Relaxed structures from a DFT study of C on Si's site next to a vacancy of Si in Si (Fd-3m)

They can include metastable forms, forms that only their symmetry keeps from distorting, and reference structures, such as a clean host or a free molecule. Many lattices were held, and may come from another functional. Learned potentials proposed many of the starting structures, and made any amorphous part.

A supercell with the defect (1 C and 62 Si atoms, charge -2), relaxed in r2SCAN:
63
Lattice="10.8884 0 0 0 0 10.8885 0 -10.8885 0" pbc="T T T"
Si 5.993 -10.516 0.537
Si 3.377 -7.667 0.491
Si 3.706 -1.884 0.522
Si 0.683 -10.222 0.643
Si 8.809 -7.542 0.656
Si 6.113 -4.805 0.677
Si 0.75 -4.73 0.653
Si 8.839 -2.084 0.718
Si 4.76 -8.96 1.916
Si 2.145 -0.674 1.939
Si 10.211 -8.862 2.024
Si 2.071 -6.18 1.968
Si 7.485 -6.152 2.036
Si 4.763 -3.391 2.019
Si 10.254 -3.412 2.056
Si 7.484 -0.69 2.059
Si 6.095 -7.539 3.342
Si 3.396 -10.199 3.396
Si 8.867 -10.211 3.422
Si 0.676 -7.476 3.371
Si 3.427 -4.756 3.397
Si 8.845 -4.761 3.401
Si 6.12 -2.055 3.43
Si 0.753 -2.016 3.381
Si 7.459 -8.865 4.748
Si 2.042 -8.811 4.751
Si 4.768 -6.127 4.763
Si 10.211 -6.108 4.758
Si 7.489 -3.401 4.795
Si 2.079 -3.322 4.83
Si 10.253 -0.674 4.801
Si 4.77 -0.65 4.791
Si 3.444 -7.506 6.134
Si 8.779 -7.444 6.086
Si 0.684 -4.727 6.127
Si 6.087 -10.151 6.171
Si 0.701 -10.14 6.182
Si 6.096 -4.711 6.178
Si 8.821 -2.02 6.184
Si 3.395 -1.839 6.306
Si 10.127 -8.802 7.446
Si 2.05 -6.123 7.456
Si 7.445 -6.125 7.511
Si 10.238 -3.36 7.515
Si 4.579 -9.007 7.568
Si 4.765 -3.279 7.595
Si 7.391 -0.677 7.567
Si 2.119 -0.268 7.801
Si 8.827 -10.207 8.848
Si 6.048 -7.579 8.774
Si 0.675 -7.522 8.793
Si 3.396 -4.755 8.836
Si 8.862 -4.77 8.841
Si 0.734 -1.942 8.845
Si 5.995 -1.897 9.153
Si 2.001 -9.141 9.904
Si 7.38 -8.934 10.201
Si 4.756 -6.173 10.163
Si 10.233 -6.141 10.206
Si 7.479 -3.421 10.214
Si 2.145 -3.289 10.195
Si 10.172 -0.705 10.23
C 5.084 -0.978 10.504

A supercell with the defect (1 C and 62 Si atoms, charge -2), relaxed in HSE06:
63
Lattice="10.8884 0 0 0 0 10.8885 0 -10.8885 0" pbc="T T T"
Si 5.993 -10.52 0.537
Si 3.388 -7.68 0.468
Si 3.711 -1.886 0.525
Si 0.705 -10.222 0.615
Si 8.815 -7.545 0.657
Si 6.116 -4.801 0.685
Si 0.752 -4.738 0.655
Si 8.836 -2.085 0.726
Si 4.761 -8.963 1.913
Si 2.148 -0.674 1.935
Si 10.228 -8.868 2.011
Si 2.08 -6.192 1.958
Si 7.49 -6.154 2.036
Si 4.766 -3.387 2.026
Si 10.256 -3.415 2.055
Si 7.481 -0.689 2.063
Si 6.094 -7.539 3.341
Si 3.395 -10.198 3.397
Si 8.868 -10.208 3.414
Si 0.683 -7.482 3.368
Si 3.426 -4.755 3.395
Si 8.845 -4.762 3.402
Si 0.752 -2.015 3.378
Si 6.115 -2.048 3.441
Si 7.455 -8.866 4.75
Si 2.048 -8.812 4.759
Si 4.77 -6.122 4.76
Si 10.217 -6.11 4.75
Si 7.489 -3.398 4.795
Si 2.08 -3.316 4.833
Si 10.245 -0.677 4.794
Si 4.765 -0.639 4.804
Si 3.45 -7.498 6.136
Si 8.777 -7.439 6.079
Si 0.682 -4.726 6.122
Si 0.682 -10.14 6.175
Si 6.073 -10.138 6.191
Si 6.093 -4.704 6.179
Si 8.814 -2.017 6.185
Si 3.387 -1.828 6.322
Si 10.118 -8.799 7.44
Si 2.05 -6.118 7.449
Si 7.453 -6.112 7.506
Si 10.227 -3.368 7.509
Si 4.58 -8.969 7.601
Si 4.762 -3.273 7.603
Si 7.385 -0.673 7.571
Si 2.046 -0.295 7.82
Si 8.825 -10.207 8.849
Si 6.07 -7.557 8.774
Si 0.684 -7.533 8.778
Si 3.396 -4.756 8.838
Si 8.868 -4.776 8.847
Si 0.706 -1.971 8.862
Si 5.996 -1.897 9.16
Si 2.04 -9.176 9.831
Si 7.382 -8.931 10.203
Si 4.767 -6.165 10.164
Si 10.246 -6.155 10.203
Si 7.483 -3.422 10.217
Si 2.147 -3.295 10.202
Si 10.164 -0.706 10.236
C 5.082 -0.978 10.505

A supercell with the defect (1 C and 62 Si atoms, charge -2), relaxed in PBEsol:
63
Lattice="10.8884 0 0 0 0 10.8885 0 -10.8885 0" pbc="T T T"
Si 5.999 -10.515 0.542
Si 3.371 -7.678 0.468
Si 3.701 -1.882 0.519
Si 0.699 -10.206 0.625
Si 8.806 -7.543 0.653
Si 6.112 -4.803 0.678
Si 0.759 -4.726 0.65
Si 8.84 -2.082 0.716
Si 4.758 -8.958 1.906
Si 2.148 -0.667 1.93
Si 10.212 -8.864 2.019
Si 2.077 -6.185 1.96
Si 7.483 -6.153 2.039
Si 4.755 -3.39 2.021
Si 10.257 -3.41 2.054
Si 7.488 -0.688 2.067
Si 6.09 -7.545 3.34
Si 3.397 -10.196 3.396
Si 8.875 -10.213 3.434
Si 0.675 -7.474 3.364
Si 3.432 -4.765 3.405
Si 8.847 -4.76 3.398
Si 6.118 -2.055 3.431
Si 0.762 -2.014 3.376
Si 2.038 -8.81 4.749
Si 7.448 -8.872 4.754
Si 4.773 -6.138 4.773
Si 10.212 -6.107 4.757
Si 7.489 -3.403 4.795
Si 2.086 -3.316 4.836
Si 10.266 -0.679 4.811
Si 4.767 -0.647 4.796
Si 3.437 -7.514 6.143
Si 8.766 -7.437 6.077
Si 0.68 -4.721 6.124
Si 0.709 -10.137 6.196
Si 6.066 -10.144 6.193
Si 6.092 -4.708 6.182
Si 8.817 -2.018 6.184
Si 3.386 -1.819 6.32
Si 10.117 -8.796 7.438
Si 2.045 -6.118 7.452
Si 7.434 -6.131 7.516
Si 10.237 -3.354 7.516
Si 4.519 -9.038 7.613
Si 4.764 -3.268 7.593
Si 7.386 -0.677 7.57
Si 2.145 -0.221 7.838
Si 8.83 -10.207 8.849
Si 6.031 -7.593 8.771
Si 0.684 -7.534 8.787
Si 3.397 -4.753 8.832
Si 8.87 -4.783 8.839
Si 0.745 -1.927 8.828
Si 6.002 -1.902 9.153
Si 2.038 -9.177 9.846
Si 7.376 -8.934 10.201
Si 4.755 -6.172 10.161
Si 10.246 -6.151 10.21
Si 7.485 -3.429 10.211
Si 2.146 -3.28 10.187
Si 10.18 -0.703 10.228
C 5.098 -0.987 10.513

A supercell with the defect (1 C and 62 Si atoms, charge -2), relaxed in RPBE:
63
Lattice="10.8884 0 0 0 0 10.8885 0 -10.8885 0" pbc="T T T"
Si 5.996 -10.512 0.538
Si 3.373 -7.678 0.472
Si 3.7 -1.883 0.52
Si 0.696 -10.212 0.629
Si 8.808 -7.543 0.653
Si 6.113 -4.805 0.677
Si 0.755 -4.729 0.65
Si 8.843 -2.083 0.717
Si 4.758 -8.959 1.909
Si 2.146 -0.672 1.935
Si 10.213 -8.864 2.02
Si 2.078 -6.186 1.959
Si 7.485 -6.154 2.037
Si 4.758 -3.391 2.02
Si 10.258 -3.412 2.056
Si 7.488 -0.688 2.062
Si 6.09 -7.542 3.34
Si 3.397 -10.198 3.396
Si 8.873 -10.213 3.431
Si 0.676 -7.474 3.365
Si 3.428 -4.761 3.402
Si 8.846 -4.761 3.399
Si 6.12 -2.055 3.43
Si 0.759 -2.015 3.381
Si 2.039 -8.81 4.75
Si 7.45 -8.869 4.753
Si 4.77 -6.135 4.77
Si 10.213 -6.107 4.757
Si 7.49 -3.402 4.795
Si 2.086 -3.316 4.838
Si 10.264 -0.678 4.812
Si 4.768 -0.65 4.794
Si 3.441 -7.515 6.143
Si 8.772 -7.439 6.08
Si 0.683 -4.723 6.126
Si 0.712 -10.139 6.196
Si 6.07 -10.147 6.187
Si 6.093 -4.71 6.179
Si 8.82 -2.019 6.184
Si 3.389 -1.821 6.32
Si 10.121 -8.799 7.441
Si 2.046 -6.122 7.454
Si 7.436 -6.13 7.515
Si 10.241 -3.354 7.517
Si 4.526 -9.042 7.606
Si 4.764 -3.273 7.593
Si 7.388 -0.678 7.568
Si 2.152 -0.218 7.839
Si 8.828 -10.207 8.848
Si 6.032 -7.593 8.771
Si 0.682 -7.533 8.791
Si 3.395 -4.753 8.834
Si 8.867 -4.778 8.842
Si 0.748 -1.925 8.832
Si 5.998 -1.898 9.148
Si 2.032 -9.177 9.855
Si 7.377 -8.933 10.201
Si 4.754 -6.173 10.162
Si 10.241 -6.149 10.209
Si 7.482 -3.424 10.213
Si 2.143 -3.283 10.191
Si 10.178 -0.704 10.228
C 5.075 -0.967 10.493
